Relaxed surfaces of ScLuTa2O8 (P2)

Miller indices refer to the conventional cell with roughly a = 4.9 Å, b = 5.8 Å, c = 5.2 Å, beta = 92.0°. A slab's termination, or an adsorbate's site, needn't be the most stable one. Unless it was free, the lattice is the bulk crystal's, which may come from another functional.

A (010) slab (2 Lu, 16 O, 2 Sc and 4 Ta atoms), relaxed in r2SCAN with the first 12 atoms held:
24
Lattice="4.9063 0 0 -0.2191 5.1597 0 0 0 25.3494" pbc="T T F"
O 3.511 1.009 10.435
O 1.176 4.151 10.435
Ta 2.344 2.58 10.874
Sc 0 0 11.641
O 1.092 1.764 12.025
O 3.596 3.396 12.025
O 3.698 0.739 13.324
O 0.989 4.421 13.324
Lu -0.11 2.58 13.784
Ta 2.453 0 14.534
O 1.372 1.575 14.988
O 3.315 3.585 14.988
O 3.57 0.938 7.607
O 1.117 4.221 7.607
Lu -0.11 2.58 8.231
Ta 2.453 0 8.749
O 1.341 1.548 9.287
O 3.346 3.612 9.287
O 3.539 1.053 16.13
O 1.148 4.107 16.13
Ta 2.344 2.58 16.663
Sc 0 0 17.114
O 1.216 1.546 17.73
O 3.472 3.614 17.73

A (100) slab (6 Lu, 48 O, 6 Sc and 12 Ta atoms), relaxed in r2SCAN with the first 28 atoms held:
72
Lattice="5.1644 0 0 0 11.4089 0 0 0 29.9457" pbc="T T F"
Lu 2.374 1.086 12.522
Sc 4.956 4.647 12.522
Lu 2.374 6.791 12.522
Sc 4.956 10.352 12.522
O 4.167 0.626 13.698
O 1.508 5.031 13.687
O 4.167 6.331 13.698
O 1.508 10.736 13.687
O 3.889 3.441 13.873
O 3.889 9.145 13.873
O 1.307 2.29 13.96
O 1.307 7.995 13.96
Ta 4.852 1.836 14.973
Ta 2.27 3.88 14.973
Ta 4.852 7.54 14.973
Ta 2.27 9.584 14.973
O 3.233 2.29 15.986
O 3.233 7.995 15.986
O 0.651 3.441 16.073
O 0.651 9.145 16.073
O 0.373 0.626 16.248
O 0.373 6.331 16.248
O 3.032 5.031 16.258
O 3.032 10.736 16.258
Lu 2.166 1.086 17.424
Sc 4.748 4.647 17.424
Lu 2.166 6.791 17.424
Sc 4.748 10.352 17.424
O 1.98 4.823 8.743
O 4.699 6.604 8.703
O 1.596 8.546 8.858
O 3.986 9.239 8.916
O 3.564 0.348 8.982
O 4.287 3.144 8.958
O 0.959 11.161 9.035
O 1.464 2.187 9.055
Lu 2.652 6.752 9.212
Sc 0.102 4.872 9.51
Ta 5.047 1.26 9.73
Ta 2.49 10.274 9.67
Ta 2.597 3.363 9.943
Ta 5.153 8.176 9.941
O 1.009 6.526 10.832
O 3.639 4.976 10.965
O 3.579 7.731 11.018
O 3.543 2.107 11.089
O 1.049 3.793 11.144
O 0.883 9.346 11.171
O 0.55 0.697 11.417
O 3.204 10.686 11.385
O 3.99 6.402 18.529
O 1.336 4.981 18.561
O 3.657 3.642 18.774
O 3.491 9.498 18.802
O 0.961 2.026 18.928
O 0.997 7.811 18.857
O 0.901 10.68 18.981
O 3.531 0.821 19.114
Ta 4.551 2.472 20.005
Ta 1.943 9.068 20.003
Ta 4.658 6.964 20.215
Ta 2.05 4.57 20.276
Sc 4.438 10.577 20.436
Lu 1.888 1.048 20.734
O 3.581 5.456 20.91
O 3.076 7.891 20.891
O 0.554 3.534 21.03
O 0.976 6.053 20.964
O 0.253 8.849 20.988
O 2.944 2.842 21.087
O 5.006 0.899 21.243
O 2.56 10.528 21.202

A (11-1) slab (4 Lu, 32 O, 4 Sc and 8 Ta atoms), relaxed in r2SCAN with the first 20 atoms held:
48
Lattice="6.9709 0 0 -3.299 6.7623 0 0 0 26.705" pbc="T T F"
O -3.033 6.543 11
Ta 3.485 3.273 11.574
Lu 1.836 6.704 11.605
O -0.266 6.088 11.716
O 2.039 4.447 11.873
Ta 1.65 0.573 12.007
Sc 0 3.92 11.986
O 4.931 4.041 12.511
O 0.191 1.984 12.781
O 3.108 1.871 12.958
O 5.387 0.005 13.747
O -2.088 6.721 13.82
O 0.266 4.593 14.064
Ta -0.186 1.323 14.637
Lu -1.836 4.753 14.669
O 3.033 4.137 14.779
O 5.338 2.497 14.937
Sc 3.299 1.97 15.049
Ta 1.65 5.385 15.071
O 1.26 2.091 15.574
O -1.328 3.926 7.718
O 1.363 3.964 7.656
O 3.823 1.732 7.906
O -0.283 1.25 8.503
Lu 1.811 1.98 8.527
Ta 0.168 5.008 8.616
O -1.289 6.419 8.575
Ta 5.205 2.471 8.819
Sc 3.721 5.923 9.035
O 1.623 5.996 9.446
O 3.806 3.939 9.725
O -0.177 3.769 9.986
O 2.048 1.947 10.665
O 4.841 1.901 10.731
O 3.525 0.031 15.869
O 3.144 6.686 16.03
O -1.558 4.818 16.727
O 1.282 4.755 16.882
O 3.573 2.619 17.163
Lu 1.42 2.76 17.705
Ta -0.085 6.144 17.804
O -0.632 2.122 18.116
Ta 4.961 3.622 18.073
Sc 3.281 6.717 18.085
O 1.686 0.533 18.172
O 4.651 0.086 18.676
O -0.433 4.639 18.931
O 3.712 4.745 18.898

A (110) slab (3 Lu, 24 O, 3 Sc and 6 Ta atoms), relaxed in r2SCAN with the first 16 atoms held:
36
Lattice="5.1644 0 0 0.2082 7.5213 0 0 0 25.541" pbc="T T F"
O 0.79 1.242 10.452
O 4.306 4.924 10.485
O 3.649 2.674 11.338
O 1.924 6.251 11.381
Lu 2.582 0.824 11.644
Ta 2.686 4.54 11.606
O 1.067 3.49 12.154
O 4.583 7.23 12.236
O 3.449 4.575 13.331
O 1.515 0.8 13.519
Sc 5.164 3.525 13.965
Ta 5.268 7.316 13.991
O 4.097 1.729 14.203
O 0.79 5.568 14.17
O 1.716 3.056 15.099
O 3.649 7.001 15.056
O 2.443 1.508 7.208
O 3.139 5.665 7.245
Lu 2.795 3.587 7.858
Ta 2.643 7.32 7.995
O 0.932 6.876 8.446
O 4.652 3.001 8.524
O 3.34 0.083 9.62
O 1.803 3.915 9.732
Ta 0.111 3.003 10.269
Sc 5.321 6.731 10.28
Ta 2.474 1.342 15.32
Lu 2.607 5.12 15.35
O 0.795 0.383 15.921
O 4.486 4.174 15.951
O 3.167 1.312 17.039
O 1.871 4.758 17.304
Ta 0.123 4.418 17.633
Sc 4.893 0.681 17.667
O 4.81 6.18 18.209
O 5.227 2.659 18.345
